Relaxed surfaces of SiSe (P21/c)

Miller indices refer to the conventional cell with roughly a = 7.7 Å, b = 4.0 Å, c = 7.0 Å, beta = 103.2°. A slab's termination, or an adsorbate's site, needn't be the most stable one. Unless it was free, the lattice is the bulk crystal's, which may come from another functional.

A (100) slab (8 Se and 8 Si atoms), relaxed in r2SCAN:
16
Lattice="3.9779 0 0 0 6.998 0 0 0 25.4957" pbc="T T F"
Se 2.641 1.694 6.962
Se 3.326 5.193 6.962
Si 2.985 3.443 8.421
Si 2.982 6.942 8.421
Si 0.996 3.445 9.706
Si 0.993 6.944 9.706
Se 1.326 1.695 11.168
Se 0.662 5.194 11.168
Se 3.315 3.334 14.328
Se 2.651 6.833 14.328
Si 2.985 1.584 15.79
Si 2.982 5.083 15.79
Si 0.996 1.586 17.074
Si 0.993 5.085 17.074
Se 0.652 3.335 18.533
Se 1.337 6.834 18.533
